Relaxed surfaces of NiV2O6 (P-1)

Miller indices refer to the conventional cell with roughly a = 4.8 Å, b = 7.1 Å, c = 8.8 Å, alpha = 102.2°, beta = 90.2°, gamma = 94.1°. A slab's termination, or an adsorbate's site, needn't be the most stable one. Unless it was free, the lattice is the bulk crystal's, which may come from another functional.

A (010) slab with CO added as an adsorbate (1 C, 12 Ni, 73 O and 24 V atoms, net moment 24 μB), relaxed in r2SCAN with the first 54 atoms held:
110
Lattice="-9.5468 0 0 4.7546 -8.7478 0 0 0 28.8004" pbc="T T F"
O -6.078 -5.838 6.062
O -1.304 -5.838 6.062
O -3.88 -7.43 6.342
O 0.893 -7.43 6.342
O -3.894 -4.222 6.297
O 0.879 -4.222 6.297
V -4.644 -5.821 6.724
V 0.13 -5.821 6.724
O -7.569 -1.469 7.056
O -2.795 -1.469 7.056
V -3.277 -8.551 7.549
V 1.496 -8.551 7.549
V -3.295 -3.127 7.534
V 1.478 -3.127 7.534
O -2.096 -7.795 8.383
O 2.677 -7.795 8.383
O -4.786 -5.78 8.445
O -0.013 -5.78 8.445
O -6.913 -3.92 8.367
O -2.14 -3.92 8.367
O -4.576 -2.859 8.627
O 0.197 -2.859 8.627
O -9.289 -0.047 8.663
O -4.515 -0.047 8.663
Ni -5.45 -7.272 9.615
Ni -0.677 -7.272 9.615
Ni -5.446 -4.328 9.666
Ni -0.672 -4.328 9.666
Ni -5.252 -1.433 9.79
Ni -0.479 -1.433 9.79
O -6.359 -5.817 10.632
O -1.586 -5.817 10.632
O -6.229 -2.838 10.747
O -1.455 -2.838 10.747
O -3.919 -6.95 10.806
O 0.855 -6.95 10.806
O -1.238 -8.739 10.919
O 3.536 -8.739 10.919
O -8.519 -1.662 10.894
O -3.745 -1.662 10.894
O -3.782 -4.318 11.112
O 0.992 -4.318 11.112
V -2.979 -5.914 11.614
V 1.794 -5.914 11.614
V -7.664 -2.792 11.684
V -2.89 -2.792 11.684
V -1.409 -8.703 12.599
V 3.364 -8.703 12.599
O -6.675 -4.323 12.935
O -1.902 -4.323 12.935
O -2.29 -7.223 12.955
O 2.484 -7.223 12.955
O -7.021 -1.433 13.01
O -2.248 -1.433 13.01
O -4.288 -5.796 13.346
O 0.487 -5.795 13.346
O -4.308 -2.838 13.291
O 0.463 -2.836 13.291
O -4.675 -8.696 13.367
O 0.099 -8.697 13.366
V -5.167 -4.316 13.701
V -0.394 -4.315 13.701
V -8.44 -1.48 14.617
V -3.668 -1.48 14.618
V -3.596 -7.104 14.686
V 1.178 -7.106 14.686
O -2.793 -8.701 15.188
O 1.98 -8.703 15.188
O -5.337 -4.277 15.382
O -0.565 -4.277 15.381
O -7.584 -2.61 15.404
O -2.811 -2.607 15.409
O -2.657 -6.067 15.492
O 2.118 -6.071 15.494
O -5.103 -1.433 15.556
O -0.324 -1.432 15.562
O -4.988 -7.204 15.67
O -0.217 -7.206 15.665
Ni -6.081 -2.834 16.515
Ni -1.304 -2.837 16.514
Ni -1.138 -8.694 16.633
Ni 3.645 -8.69 16.64
Ni -5.893 -5.747 16.683
Ni -1.124 -5.747 16.679
O -6.803 -4.229 17.632
O -2.034 -4.226 17.642
O -6.779 -1.409 17.678
O -1.984 -1.41 17.677
O -1.786 -7.236 17.848
O 2.983 -7.237 17.857
O -4.471 -5.228 17.918
O 0.305 -5.242 17.901
O -4.429 -0.366 17.936
O -9.197 -0.342 17.957
V 1.48 -4.479 18.738
V -3.292 -4.472 18.754
V -8.048 -1.145 18.786
V -3.266 -1.149 18.769
O 1.015 -2.824 19.219
O -3.755 -2.806 19.252
V -1.911 -7.195 19.569
V 2.833 -7.196 19.576
O -2.691 -5.594 19.96
O 2.081 -5.587 19.961
O -7.399 -0.045 20.004
O -2.68 -0.042 20.006
O -0.473 -7.163 20.224
O -5.283 -7.188 20.251
C -0.293 -1.092 21.584
O -0.542 -0.796 22.641

A (010) slab (12 Ni, 72 O and 24 V atoms, net moment 24 μB), relaxed in r2SCAN with the first 54 atoms held:
108
Lattice="-9.5468 0 0 4.7546 -8.7478 0 0 0 28.8004" pbc="T T F"
O -6.078 -5.838 6.062
O -1.304 -5.838 6.062
O -3.88 -7.43 6.342
O 0.893 -7.43 6.342
O -3.894 -4.222 6.297
O 0.879 -4.222 6.297
V -4.644 -5.821 6.724
V 0.13 -5.821 6.724
O -7.569 -1.469 7.056
O -2.795 -1.469 7.056
V -3.277 -8.551 7.549
V 1.496 -8.551 7.549
V -3.295 -3.127 7.534
V 1.478 -3.127 7.534
O -2.096 -7.795 8.383
O 2.677 -7.795 8.383
O -4.786 -5.78 8.445
O -0.013 -5.78 8.445
O -6.913 -3.92 8.367
O -2.14 -3.92 8.367
O -4.576 -2.859 8.627
O 0.197 -2.859 8.627
O -9.289 -0.047 8.663
O -4.515 -0.047 8.663
Ni -5.45 -7.272 9.615
Ni -0.677 -7.272 9.615
Ni -5.446 -4.328 9.666
Ni -0.672 -4.328 9.666
Ni -5.252 -1.433 9.79
Ni -0.479 -1.433 9.79
O -6.359 -5.817 10.632
O -1.586 -5.817 10.632
O -6.229 -2.838 10.747
O -1.455 -2.838 10.747
O -3.919 -6.95 10.806
O 0.855 -6.95 10.806
O -1.238 -8.739 10.919
O 3.536 -8.739 10.919
O -8.519 -1.662 10.894
O -3.745 -1.662 10.894
O -3.782 -4.318 11.112
O 0.992 -4.318 11.112
V -2.979 -5.914 11.614
V 1.794 -5.914 11.614
V -7.664 -2.792 11.684
V -2.89 -2.792 11.684
V -1.409 -8.703 12.599
V 3.364 -8.703 12.599
O -6.675 -4.323 12.935
O -1.902 -4.323 12.935
O -2.29 -7.223 12.955
O 2.484 -7.223 12.955
O -7.021 -1.433 13.01
O -2.248 -1.433 13.01
O -4.286 -5.795 13.346
O 0.487 -5.796 13.347
O -4.309 -2.839 13.29
O 0.464 -2.838 13.291
O -4.676 -8.696 13.367
O 0.098 -8.696 13.366
V -5.167 -4.316 13.701
V -0.394 -4.316 13.701
V -8.438 -1.48 14.617
V -3.665 -1.477 14.617
V -3.593 -7.104 14.689
V 1.18 -7.103 14.688
O -2.792 -8.7 15.189
O 1.981 -8.7 15.189
O -5.336 -4.278 15.383
O -0.563 -4.278 15.382
O -7.583 -2.608 15.407
O -2.81 -2.607 15.406
O -2.653 -6.068 15.495
O 2.12 -6.068 15.495
O -5.099 -1.432 15.555
O -0.325 -1.432 15.557
O -4.986 -7.201 15.671
O -0.213 -7.201 15.67
Ni -6.076 -2.837 16.512
Ni -1.304 -2.837 16.511
Ni -1.127 -8.69 16.635
Ni 3.649 -8.69 16.638
Ni -5.895 -5.746 16.688
Ni -1.12 -5.744 16.687
O -6.808 -4.222 17.64
O -2.037 -4.223 17.64
O -6.755 -1.41 17.673
O -1.978 -1.411 17.675
O -1.785 -7.236 17.855
O 2.988 -7.238 17.859
O -4.474 -5.225 17.92
O 0.3 -5.219 17.919
O -9.188 -0.351 17.944
O -4.417 -0.355 17.938
V -3.295 -4.468 18.755
V 1.482 -4.465 18.755
V -8.029 -1.142 18.772
V -3.26 -1.145 18.769
O -3.757 -2.803 19.249
O 1.023 -2.801 19.252
V -1.921 -7.194 19.577
V 2.844 -7.198 19.58
O -2.691 -5.589 19.961
O 2.086 -5.587 19.961
O -7.42 -0.047 20.005
O -2.663 -0.049 20.006
O -5.27 -7.185 20.245
O -0.485 -7.169 20.234
